Relaxed structures: amorphous SiO2/HfO2 with an oxide layer of 75% Te and 25% Mo

Each slab has the added oxide between SiO2 below and HfO2 above. Learned potentials melted, quenched and relaxed it. DFT then relaxed only its middle, for up to 12 steps.

A slab (Hf24Mo2O114Si24Te6), relaxed in r2SCAN:
170
Lattice="10.5 0 0 0 10.5 0 0 0 30" pbc="T T F"
O 3.506 0.895 5.046
O 6.03 0.002 5.173
O 0.724 1.404 5.196
O 8.492 1.073 5.274
O 3.828 8.836 5.485
Si 4.524 10.298 5.709
Si 2.151 1.126 5.929
O 1.508 7.546 6.046
Si 7.138 0.727 6.119
Si 9.848 1.529 6.053
O 7.426 4.479 6.102
O 4.62 3.964 6.158
O 1.972 4.996 6.255
O 9.909 5.659 6.336
O 9.697 3.078 6.46
Si 2.565 8.672 6.529
O 6.497 2.115 6.689
Si 0.924 6.165 6.72
O 1.912 10.171 6.65
O 2.488 2.455 6.824
Si 6.124 3.7 6.761
Si 3.104 3.962 6.825
Si 8.919 4.444 6.808
O 4.598 0.019 7.347
O 7.571 10.186 7.302
O 9.974 0.565 7.366
O 3.237 8.404 8.003
Si 8.942 10.105 8.184
O 6.092 4.233 8.304
O 3.309 4.565 8.29
O 0.801 6.593 8.289
O 8.658 4.427 8.426
O 9.435 8.549 8.419
Si 4.135 9.627 8.632
Si 4.679 4.32 9.213
Si 10.362 7.493 9.235
O 5.492 8.916 9.199
O 6.976 6.588 9.297
Si 8.186 5.51 9.569
O 8.669 0.268 9.656
O 3.33 10.442 9.745
O 9.446 6.426 10.005
O 4.674 2.982 10.134
Si 6.363 7.891 10.108
O 4.639 5.572 10.232
O 0.725 8.358 10.276
O 7.688 8.621 10.683
O 7.886 4.621 10.9
Si 8.303 10.046 11.072
Si 3.178 0.156 11.342
O 5.486 7.576 11.422
O 2.962 1.724 11.648
Si 4.192 2.771 11.687
Si 0.577 9.025 11.737
O 9.689 9.837 11.895
O 1.88 9.946 11.95
O 7.223 0.327 11.994
Te 4.651 5.953 12.107
O 2.95 6.791 12.082
O 4.562 10.18 12.056
O 3.723 4.147 12.333
Si 8.381 4.857 12.413
O 5.367 2.069 12.601
Si 5.795 0.502 12.734
O 9.913 5.18 12.772
O 0.67 7.876 12.865
O 7.482 6.121 12.973
O 8.005 3.509 13.251
Si 1.98 7.076 13.366
O 1.478 5.709 14.022
O 5.835 0.009 14.307
Si 10.49 5.175 14.386
O 2.873 7.931 14.422
Si 7.652 6.677 14.482
O 7.577 8.3 14.529
O 10.255 3.508 14.55
O 8.492 1.277 14.778
Mo 8.554 2.941 14.969
O 9.055 5.98 14.995
O 0.678 9.379 15.318
O 6.735 3.541 15.393
O 6.413 6.19 15.42
O 4.156 4.556 15.671
Te 6.779 9.595 15.747
Te 2.553 9.153 15.893
Te 3.562 2.73 16.002
O 0.56 5.216 16.139
O 5.383 8.719 16.524
Te 5.893 4.73 16.566
O 8.913 3.402 16.817
Mo 10.403 9.741 17.027
O 9.35 0.561 17.059
O 5.086 2.638 17.143
O 2.131 2.879 17.128
O 2.022 7.821 17.069
O 9.184 8.332 17.179
Te 9.708 5.297 17.377
O 1.576 10.409 17.443
O 10.4 4.139 18.774
O 0.169 6.63 18.803
O 3.744 6.628 18.929
O 7.123 6.655 18.884
O 3.69 1.354 19.001
O 7.122 1.401 18.954
O 7.108 3.905 18.965
O 3.725 9.104 19.006
O 0.071 9.229 19.002
O 7.122 9.152 19.008
O 0.173 1.649 19.135
O 3.712 3.877 19.102
Hf 2.043 2.517 19.244
Hf 2.055 7.822 19.172
Hf 5.392 2.53 19.343
Hf 8.815 2.533 19.252
Hf 5.422 7.853 19.294
Hf 8.798 7.908 19.255
Hf 0.186 0.093 20.548
Hf 7.15 5.246 20.474
Hf 0.173 5.286 20.534
Hf 3.689 5.267 20.494
Hf 3.66 10.448 20.506
Hf 7.142 10.495 20.51
O 8.871 1.109 20.74
O 1.906 6.375 20.657
O 8.921 6.363 20.662
O 1.959 1.104 20.782
O 5.404 1.095 20.806
O 5.436 6.386 20.751
O 1.774 3.826 20.852
O 8.92 3.799 20.9
O 1.888 9.07 20.883
O 8.893 9.081 20.943
O 5.444 3.84 20.967
O 5.413 9.056 20.959
O 0.154 4.962 22.613
O 3.639 4.963 22.613
O 7.144 4.962 22.608
O 0.153 10.213 22.616
O 3.648 10.211 22.62
O 7.151 10.212 22.622
O 0.153 2.436 22.815
O 3.651 2.435 22.813
O 7.155 2.437 22.81
O 0.147 7.687 22.808
O 3.647 7.687 22.814
O 7.148 7.686 22.805
Hf 1.901 3.553 23.101
Hf 5.401 3.552 23.094
Hf 8.905 3.551 23.097
Hf 1.897 8.804 23.101
Hf 5.398 8.804 23.104
Hf 8.899 8.804 23.1
Hf 0.153 0.965 24.204
Hf 3.652 0.966 24.204
Hf 7.154 0.969 24.204
Hf 0.147 6.218 24.198
Hf 3.644 6.214 24.198
Hf 7.146 6.216 24.193
O 1.904 2.115 24.631
O 5.405 2.116 24.624
O 8.902 2.116 24.631
O 1.898 4.924 24.575
O 5.394 4.923 24.563
O 8.898 4.926 24.564
O 1.893 7.366 24.628
O 5.399 7.363 24.626
O 8.895 7.366 24.625
O 1.9 10.173 24.576
O 5.401 10.174 24.577
O 8.906 10.173 24.574

A slab (Hf24Mo2O114Si24Te6), relaxed in r2SCAN:
170
Lattice="10.5 0 0 0 10.5 0 0 0 30" pbc="T T F"
O 3.889 1.062 5.245
O 4.682 3.587 5.161
O 5.248 6.187 5.238
O 7.399 4.626 5.273
O 4.439 8.883 5.335
O 2.062 2.992 5.598
O 0.279 1.008 5.678
Si 5.783 4.693 5.656
O 9.86 3.636 5.849
Si 3.622 2.554 5.884
O 8.658 9.953 5.934
O 9.553 6.292 6.007
Si 5.192 7.603 6.033
Si 4.602 10.347 6.042
O 6.201 0.14 6.21
Si 0.587 2.57 6.17
Si 8.778 4.847 6.173
O 6.732 8.081 6.31
O 0.325 8.695 6.444
Si 10.162 10.208 6.475
Si 7.301 9.563 6.713
Si 10.303 7.266 7.098
O 5.727 4.439 7.249
O 4.367 7.405 7.403
O 3.867 2.398 7.504
O 4.069 10.345 7.588
O 8.222 4.952 7.72
O 1.017 6.368 7.714
O 0.714 2.523 7.785
O 10.142 0.188 8.029
O 9.318 7.638 8.343
O 7.586 9.566 8.315
Si 6.739 4.906 8.406
Si 4.22 1.172 8.53
Si 10.347 1.604 8.796
Si 4.479 6.776 8.877
O 8.874 2.194 9.028
O 3.217 5.76 9.088
O 5.952 6.135 9.071
O 5.605 1.293 9.325
Si 1.598 5.949 9.252
Si 8.538 8.712 9.29
O 6.922 3.844 9.626
O 3.155 1.337 9.713
O 4.456 8.034 9.888
O 0.915 4.665 10.074
O 1.891 9.66 10.143
O 0.618 1.479 10.178
Si 8.042 2.858 10.245
O 7.525 7.923 10.245
O 1.419 7.159 10.306
O 9.429 9.629 10.313
Si 1.98 0.704 10.554
Si 5.771 1.165 10.948
O 7.316 1.675 11.122
O 9.12 3.696 11.117
Si 1.78 8.437 11.204
O 5.292 10.145 11.335
Si 4.691 8.618 11.374
Si 0.14 4.151 11.457
Si 7.409 7.735 11.841
O 4.859 2.141 11.891
Si 9.667 9.614 11.937
O 3.199 8.441 12.032
O 8.131 6.301 12.086
O 2.103 0.852 12.163
O 5.822 7.782 12.181
O 0.514 8.715 12.18
O 0.73 2.976 12.42
O 0.09 5.418 12.495
O 8.306 8.94 12.529
O 9.991 0.558 12.625
Si 0.821 1.46 13.031
Mo 9.246 6.076 13.606
Te 4.304 1.88 13.739
O 6.22 1.727 14.182
O 3.968 3.57 14.195
O 7.32 6.9 14.258
O 9.95 7.433 14.312
O 1.206 1.376 14.579
O 8.989 4.842 14.819
O 5.082 8.69 15.021
O 4.902 5.977 15.436
Mo 6.152 7.448 15.456
Te 7.34 2.031 15.669
O 7.484 8.966 15.921
O 6.886 3.821 16.075
Te 1.583 0.445 16.449
O 9.249 6.742 16.709
Te 4.093 4.989 16.819
O 2.81 1.756 16.924
Te 9.015 8.576 16.875
O 10.368 0.999 16.962
O 6.33 1.282 16.999
Hf 8.398 4.866 17.015
O 6.616 6.789 17.123
O 2.929 6.362 17.209
O 9.931 3.776 17.282
Hf 9.797 2.197 18.541
O 1.801 0.037 18.585
O 7.874 3.181 18.566
O 8.148 8.481 18.606
O 4.871 5.481 18.663
O 4.747 2.906 18.817
O 8.346 0.692 18.942
O 8.106 5.646 18.927
O 1.355 8.022 18.942
O 4.801 0.361 19.001
O 1.245 2.592 19.049
O 4.802 8.051 18.958
Hf 3.106 1.662 19.103
Hf 6.436 1.667 19.097
Hf 6.55 7.039 19.2
O 1.377 5.527 19.27
Hf 3.104 6.96 19.274
Te 10.349 6.831 19.366
O 9.785 3.17 20.437
Hf 4.763 4.236 20.438
Hf 8.088 4.281 20.446
Hf 1.359 9.652 20.38
Hf 8.381 9.781 20.406
Hf 1.183 3.985 20.527
Hf 4.842 9.515 20.458
O 10.042 8.356 20.582
O 6.691 8.467 20.619
O 6.481 3.101 20.701
O 3.046 3.164 20.669
O 3.055 8.467 20.702
O 6.449 5.718 20.847
O 10.16 0.357 20.86
O 2.989 0.496 20.875
O 6.601 0.456 20.858
O 10.001 5.667 20.922
O 3.347 5.771 20.878
O 1.325 9.808 22.55
O 1.316 4.557 22.554
O 4.814 4.557 22.553
O 8.31 4.559 22.556
O 4.826 9.807 22.554
O 8.321 9.809 22.55
O 1.318 1.837 22.744
O 8.318 1.839 22.747
O 1.319 7.086 22.748
O 4.821 7.087 22.75
O 8.32 7.087 22.749
O 4.819 1.835 22.75
Hf 3.068 0.723 23.034
Hf 6.569 0.723 23.037
Hf 10.068 0.724 23.029
Hf 3.069 5.973 23.034
Hf 6.568 5.972 23.038
Hf 10.068 5.973 23.036
Hf 1.316 3.308 24.137
Hf 4.815 3.311 24.139
Hf 8.315 3.309 24.14
Hf 1.322 8.561 24.136
Hf 4.823 8.56 24.14
Hf 8.322 8.56 24.137
O 3.064 4.608 24.511
O 6.559 4.605 24.514
O 10.061 4.605 24.51
O 3.073 9.859 24.511
O 6.574 9.856 24.513
O 10.071 9.856 24.503
O 3.063 2.165 24.559
O 6.567 2.162 24.564
O 10.068 2.162 24.561
O 3.071 7.416 24.559
O 6.573 7.413 24.565
O 10.072 7.414 24.564

A slab (Hf24Mo2O114Si24Te6), relaxed in r2SCAN:
170
Lattice="10.5 0 0 0 10.5 0 0 0 30" pbc="T T F"
O 6.951 3.549 5.114
O 6.337 0.711 5.183
O 8.089 6.135 5.439
O 4.456 2.57 5.484
O 9.718 8.455 5.496
Si 6.037 2.273 5.625
O 1.895 8.942 5.648
O 7.079 8.586 5.666
O 0.237 0.528 5.791
Si 8.378 7.651 6.031
O 2.039 2.406 6.121
Si 7.242 4.876 6.086
Si 0.393 9.435 6.089
Si 6.135 9.835 6.105
O 3.613 6.975 6.175
O 4.548 9.423 6.155
O 5.799 5.492 6.48
Si 3.227 8.515 6.503
O 9.952 2.892 6.612
Si 0.662 1.818 6.697
Si 3.451 2.865 6.74
O 3.433 4.455 7.022
Si 4.321 5.8 7.046
O 6.229 2.314 7.223
O 8.01 4.345 7.431
O 8.595 7.397 7.619
O 6.647 10.227 7.602
O 0.296 9.447 7.703
Si 8.977 3.139 7.894
O 2.76 8.645 8.077
Si 6.831 1.205 8.223
O 3.767 2.085 8.157
O 0.946 1.65 8.307
O 8.358 1.677 8.325
O 4.397 6.359 8.542
Si 1.286 8.733 8.764
O 0.512 7.299 8.941
Si 9.304 7.42 9.097
O 9.822 3.394 9.272
Si 4.609 2.34 9.536
O 6.011 1.48 9.565
Si 0.648 2.499 9.656
O 4.896 3.932 9.704
Si 4.54 5.504 9.928
O 8.464 8.588 9.887
O 1.725 3.676 9.969
O 9.041 6.124 10.056
O 1.405 9.52 10.149
Te 6.35 8.222 10.401
O 5.732 6.325 10.649
O 3.888 1.623 10.775
O 3.198 5.642 10.792
O 0.697 1.444 10.894
O 4.85 9.466 10.924
Si 1.936 4.721 11.192
Si 1.25 10.491 11.443
O 0.725 5.714 11.539
Si 9.652 6.109 11.574
Si 4.259 0.3 11.681
O 2.72 0.009 12.193
O 6.772 7.819 12.206
O 8.952 4.837 12.299
O 9.456 7.583 12.256
O 7.509 2.467 12.374
O 8.031 10.268 12.431
O 2.293 3.781 12.471
O 0.131 9.913 12.452
O 5.483 0.712 12.704
O 6.431 4.924 12.778
Si 9.249 9.139 12.846
Si 7.746 3.986 12.947
Si 7.073 0.986 12.991
Si 6.17 6.515 13.099
O 4.644 6.77 13.468
Mo 2.286 3.654 14.325
O 7.209 6.717 14.373
O 9.01 8.962 14.425
O 8.154 3.805 14.534
O 7.236 1.201 14.633
O 0.911 2.74 14.776
O 3.827 2.98 14.821
O 2.18 5.367 14.78
O 2.27 8.415 14.914
Hf 3.58 6.892 15.161
O 9.889 6.752 15.484
Te 8.567 2.267 15.57
Mo 8.356 7.468 15.573
O 5.042 8.038 16.021
O 4.619 5.407 16.074
O 7.521 9.156 16.412
Te 1.389 8.636 16.583
O 7.676 2.889 17.031
Te 4.51 3.822 16.984
O 2.695 3.375 17.134
O 7.859 6.705 17.098
O 2.417 7.06 17.091
Te 5.815 9.187 17.207
O 2.48 10.009 17.205
O 4.045 4.804 18.701
O 6.253 8.069 18.742
O 9.124 1.404 18.939
O 9.137 4.907 18.922
O 3.836 1.437 18.969
O 1.326 1.475 19.037
O 6.626 4.864 18.998
O 1.213 8.389 18.974
O 3.755 8.489 19.038
O 1.46 4.95 19.124
O 8.937 8.399 19.098
O 6.604 1.505 19.152
Hf 7.9 3.213 19.237
Hf 7.928 6.569 19.224
Hf 2.559 6.722 19.206
Hf 2.551 3.135 19.252
Hf 2.64 10.26 19.284
Te 7.96 10.331 19.331
Hf 0.015 1.475 20.537
Hf 5.161 1.484 20.538
Hf 5.282 4.899 20.501
Hf 10.481 4.918 20.508
Hf 5.136 8.357 20.537
Hf 10.425 8.376 20.537
O 4.056 6.569 20.63
O 4.049 3.24 20.717
O 9.329 3.171 20.723
O 9.34 6.615 20.772
O 4.132 10.196 20.786
O 9.284 10.236 20.769
O 6.614 6.711 20.915
O 1.367 6.758 20.947
O 6.668 10.041 20.872
O 1.335 10.167 20.941
O 1.341 3.162 20.985
O 6.628 3.229 20.983
O 0.226 1.43 22.635
O 5.475 1.431 22.642
O 0.226 4.931 22.636
O 5.475 4.93 22.642
O 0.227 8.43 22.637
O 5.476 8.429 22.641
O 2.753 1.425 22.837
O 8.001 1.425 22.837
O 2.753 4.926 22.835
O 8.002 4.926 22.836
O 2.755 8.426 22.833
O 8.004 8.425 22.837
Hf 1.641 3.175 23.12
Hf 6.89 3.176 23.125
Hf 1.641 6.675 23.119
Hf 6.89 6.675 23.125
Hf 1.641 10.175 23.12
Hf 6.891 10.174 23.126
Hf 4.226 1.424 24.226
Hf 9.479 1.425 24.221
Hf 4.225 4.925 24.226
Hf 9.477 4.925 24.222
Hf 4.226 8.424 24.224
Hf 9.479 8.424 24.223
O 0.273 3.177 24.592
O 3.081 3.176 24.648
O 5.522 3.177 24.599
O 8.333 3.176 24.648
O 0.274 6.678 24.594
O 3.08 6.675 24.647
O 5.521 6.678 24.599
O 0.273 10.179 24.593
O 3.081 10.175 24.648
O 5.522 10.177 24.598
O 8.333 10.175 24.649
O 8.333 6.674 24.65

A slab (Hf24Mo2O114Si24Te6), relaxed in r2SCAN:
170
Lattice="10.5 0 0 0 10.5 0 0 0 30" pbc="T T F"
O 7.549 8.555 5.045
O 9.002 6.321 5.226
O 10.416 8.448 5.181
O 5.518 10.246 5.389
O 6.22 2.295 5.576
Si 8.935 7.883 5.586
O 3.552 1.296 5.686
O 8.865 1.651 5.769
O 2.024 6.709 5.838
O 2.268 9.375 5.798
O 0.997 1.225 5.914
O 8.237 4.099 6.036
O 0.493 4.634 5.984
Si 5.123 1.172 6.066
Si 1.264 8.144 6.085
Si 6.49 9.203 6.123
Si 2.34 0.419 6.32
Si 7.66 2.62 6.288
Si 9.44 5.14 6.254
Si 10.136 1.412 6.739
Si 1.809 5.321 6.705
O 3.163 4.462 7.007
O 5.609 8.139 6.979
O 8.773 8.165 7.194
O 7.305 10.165 7.172
O 9.89 0.076 7.618
O 0.75 8.021 7.634
O 5.156 1.197 7.704
O 9.471 5.821 7.732
O 10.246 2.674 7.768
O 2.434 0.303 7.93
O 7.465 2.416 7.892
Si 8.641 9.618 7.896
O 1.423 5.681 8.258
O 5.323 3.706 8.404
Si 4.047 4.688 8.399
O 4.529 6.225 8.41
Si 0.167 6.698 8.43
Si 5.025 7.752 8.455
Si 6.013 2.256 8.601
O 3.753 8.69 8.871
Si 2.835 9.983 9.254
Si 10.304 2.826 9.363
O 6.256 7.842 9.521
O 8.422 9.44 9.466
O 1.34 2.546 9.831
O 3.298 4.326 9.788
O 10.312 7.135 9.909
O 9.919 4.278 10.008
O 6.191 1.78 10.129
O 9.306 1.778 10.085
O 1.469 9.688 10.107
O 3.738 0.432 10.206
Si 7.334 8.674 10.395
Si 2.331 3.471 10.737
O 6.501 9.789 11.185
Si 9.816 7.357 11.433
O 8.248 7.802 11.408
Si 6.384 0.868 11.47
Si 10.315 4.467 11.598
Si 3.537 0.921 11.74
Si 9.282 1.666 11.711
O 3.111 2.483 11.743
O 1.439 4.458 11.663
Si 1.004 9.893 11.669
O 10.363 0.502 12.03
O 0.325 8.46 12.097
O 7.765 1.34 12.191
O 9.834 5.899 12.161
O 9.714 3.128 12.332
O 5.036 0.96 12.395
O 2.394 10.437 12.383
O 2.317 1.846 14.845
Te 4.509 3.418 15
O 6.05 2.391 15.099
O 2.172 9.481 15.157
O 5.362 5.097 15.375
O 0.173 7.391 15.657
O 0.107 0.354 15.962
O 7.86 0.836 15.974
O 5.859 7.443 15.996
Mo 2.05 0.71 16.091
O 8.28 8.916 16.122
Te 6.445 9.272 16.119
O 2.81 6.795 16.243
Mo 1.621 8.058 16.213
Te 7.583 2.655 16.629
O 3.783 0.393 16.692
O 3.995 3.308 16.78
Te 5.149 6.038 17.072
Te 9.231 0.051 17.214
O 1.783 1.668 17.615
O 9.061 1.967 17.765
O 6.705 5.399 17.84
O 1.409 8.915 17.805
O 6.292 2.11 17.876
O 6.292 9.346 17.961
Hf 4.045 1.761 18.193
O 3.078 3.07 19.411
O 2.739 0.274 19.587
O 5.157 0.793 19.615
O 0.15 0.244 19.702
O 8.002 3.764 19.689
O 5.428 7.191 19.672
O 0.208 7.29 19.7
O 2.678 7.305 19.714
O 7.952 7.261 19.678
O 7.789 0.233 19.776
O 0.328 3.621 19.784
O 5.506 3.781 19.823
Te 1.472 5.714 19.868
Hf 6.799 8.889 19.928
Hf 1.421 1.937 20.009
Hf 6.819 5.468 20.009
Hf 1.519 9.077 19.958
Hf 6.82 2.077 20.052
Hf 9.304 0.236 21.25
Hf 4.117 3.636 21.23
Hf 9.402 3.717 21.197
O 2.968 5.369 21.174
Hf 4.15 7.256 21.2
Hf 9.337 7.282 21.227
Hf 4.053 0.292 21.268
O 2.981 9.034 21.434
O 8.261 2.02 21.51
O 8.312 5.502 21.472
O 8.225 8.977 21.488
O 5.505 9.063 21.539
O 2.889 1.96 21.588
O 0.382 5.581 21.55
O 0.275 9.013 21.646
O 0.248 1.934 21.706
O 5.536 2.009 21.73
O 5.5 5.555 21.689
O 4.398 0.259 23.348
O 9.648 0.257 23.339
O 4.393 3.762 23.35
O 9.645 3.765 23.34
O 4.394 7.259 23.349
O 9.645 7.258 23.339
O 1.675 0.254 23.538
O 6.922 0.257 23.54
O 1.673 3.754 23.541
O 6.92 3.758 23.544
O 1.673 7.253 23.544
O 6.922 7.256 23.545
Hf 0.563 2.003 23.823
Hf 5.81 2.006 23.833
Hf 0.559 5.504 23.826
Hf 5.808 5.508 23.835
Hf 0.562 9.003 23.824
Hf 5.811 9.007 23.833
Hf 3.145 0.253 24.931
Hf 8.399 0.255 24.925
Hf 3.143 3.753 24.934
Hf 8.397 3.757 24.927
Hf 3.145 7.253 24.934
Hf 8.399 7.255 24.928
O 4.441 2.007 25.305
O 9.692 2.009 25.293
O 4.438 5.508 25.308
O 9.691 5.509 25.3
O 4.44 9.006 25.304
O 9.693 9.005 25.296
O 1.998 2.002 25.355
O 7.253 2.006 25.355
O 1.997 5.501 25.356
O 7.251 5.506 25.358
O 1.998 9.005 25.355
O 7.252 9.008 25.356

A slab (Hf24Mo2O114Si24Te6), relaxed in r2SCAN:
170
Lattice="10.5 0 0 0 10.5 0 0 0 30" pbc="T T F"
O 5.884 4.93 5.127
O 6.747 2.186 5.214
O 7.482 9.965 5.28
O 4.007 6.961 5.412
O 6.456 7.503 5.425
O 4.28 2.982 5.576
O 2.08 8.963 5.62
O 2.395 1.121 5.696
O 1.597 6.34 5.749
Si 5.82 3.424 5.783
O 1.711 3.65 5.78
Si 5.43 6.338 5.855
Si 7.099 0.85 6.08
Si 2.645 7.499 6.101
O 8.898 7.745 6.138
Si 7.484 8.54 6.091
Si 2.865 2.581 6.216
O 9.919 5.189 6.199
Si 1.023 4.974 6.391
Si 1.762 10.338 6.45
O 0.201 0.15 6.78
O 5.765 0.5 6.98
Si 9.241 6.435 7.028
O 8.332 1.097 7.1
O 6.34 3.605 7.324
O 5.428 6.012 7.47
O 7.07 8.876 7.64
O 7.943 5.783 7.72
O 2.886 7.628 7.706
O 3.097 2.569 7.816
Si 9.657 0.679 7.91
O 2.472 10.2 7.894
O 1.308 4.886 7.993
Si 6.574 5.019 8.107
O 10.321 6.966 8.15
Si 6.027 9.979 8.23
Si 3.154 8.936 8.628
O 10.076 2.051 8.705
Si 2.394 3.795 8.782
O 4.735 9.194 8.758
O 9.324 10.065 8.976
O 3.669 4.571 9.44
O 6.567 0.253 9.535
O 7.067 4.346 9.534
O 8.088 7.554 9.619
Si 9.749 7.287 9.704
O 1.559 3.074 9.996
O 2.584 8.662 10.123
Si 0.133 2.339 10.176
O 5.697 6.356 10.306
O 10.302 8.569 10.598
Si 9.702 10.08 10.552
O 9.479 3.29 10.746
O 9.929 6.01 10.657
Si 7.885 3.675 10.763
O 0.182 0.842 10.897
Te 3.857 5.997 10.884
Si 6.947 0.703 11.049
O 7.157 2.28 11.122
Te 6.877 7.766 11.055
O 8.29 10.285 11.362
Si 2.968 8.775 11.736
O 7.909 4.774 11.938
O 4.266 7.8 11.927
O 3.235 10.327 12.024
O 5.771 0.325 12.084
O 3.952 2.346 12.112
Si 9.174 5.79 12.128
O 8.233 7.223 12.232
O 4.492 4.892 12.252
Si 4.312 0.858 12.623
O 1.787 8.231 12.71
Si 3.692 3.664 13.061
O 10.272 5.461 13.189
O 2.152 4.019 13.257
O 8.21 0.67 14.217
O 4.219 0.841 14.233
O 4.53 3.402 14.427
O 7.865 3.486 14.506
O 7.915 6.425 14.494
Te 1.077 8.764 14.496
Hf 1.175 5.111 14.697
O 3.034 5.809 15.084
O 0.668 7.078 15.12
Si 4.639 2.026 15.314
Mo 8.024 1.97 15.325
O 2.597 9.087 15.432
O 6.159 1.631 15.686
O 10.009 1.919 15.69
Te 6.067 9.419 15.711
O 9.739 4.686 15.814
Mo 7.944 5.447 15.847
O 5.687 7.597 15.766
O 6.213 4.947 16.127
O 1.509 3.722 16.279
Hf 4.477 6.051 16.312
O 3.721 2.102 16.6
O 7.527 9.691 16.857
O 4.785 9.933 17.013
Te 10.347 3.148 17.096
O 8.278 6.589 17.147
O 8.12 2.475 17.186
O 3.652 7.498 17.639
O 3.793 4.92 17.853
Te 3.142 9.341 17.903
Hf 2.855 3.051 18.111
O 1.088 1.852 18.363
O 6.388 1.067 18.817
O 7.448 4.596 18.819
O 6.455 8.026 18.805
O 1.522 4.563 18.939
O 1.525 7.969 18.853
Hf 7.56 9.84 18.916
Hf 2.657 6.266 19.105
Hf 7.7 2.687 19.234
Hf 7.827 6.478 19.242
O 8.959 0.757 19.416
O 8.984 8.49 19.466
O 3.776 2.148 19.557
O 4.066 9.549 19.59
O 9.587 6.139 20.096
O 9.449 3.076 20.175
Hf 0.231 1.288 20.261
Hf 5.214 1.138 20.421
O 4.028 6.584 20.359
Hf 0.193 8.044 20.375
Hf 0.265 4.546 20.529
Hf 5.338 7.998 20.488
O 0.936 9.932 20.782
O 6.463 9.859 20.826
O 6.514 2.611 20.868
O 1.419 6.352 20.906
O 6.76 6.594 20.929
O 1.349 2.826 20.985
O 0.109 1.124 22.561
O 5.36 1.121 22.563
O 0.105 4.611 22.571
O 5.356 4.611 22.565
O 0.107 8.11 22.56
O 5.358 8.111 22.558
O 2.63 8.108 22.749
O 2.634 1.114 22.751
O 7.884 1.117 22.759
O 2.63 4.61 22.765
O 7.881 4.614 22.768
O 7.881 8.116 22.756
Hf 1.513 6.358 23.05
Hf 6.766 6.364 23.047
Hf 1.518 9.862 23.038
Hf 6.768 9.866 23.046
Hf 1.514 2.861 23.05
Hf 6.765 2.865 23.052
Hf 4.099 1.111 24.142
Hf 9.353 1.115 24.145
Hf 4.101 4.609 24.147
Hf 4.098 8.108 24.137
Hf 9.35 8.114 24.143
Hf 9.349 4.613 24.154
O 0.141 2.861 24.524
O 5.389 2.863 24.522
O 0.14 6.366 24.521
O 5.389 6.362 24.514
O 0.141 9.866 24.505
O 5.389 9.862 24.509
O 2.95 2.857 24.576
O 8.202 2.864 24.581
O 2.951 6.364 24.573
O 8.2 6.369 24.575
O 2.951 9.859 24.563
O 8.202 9.864 24.574
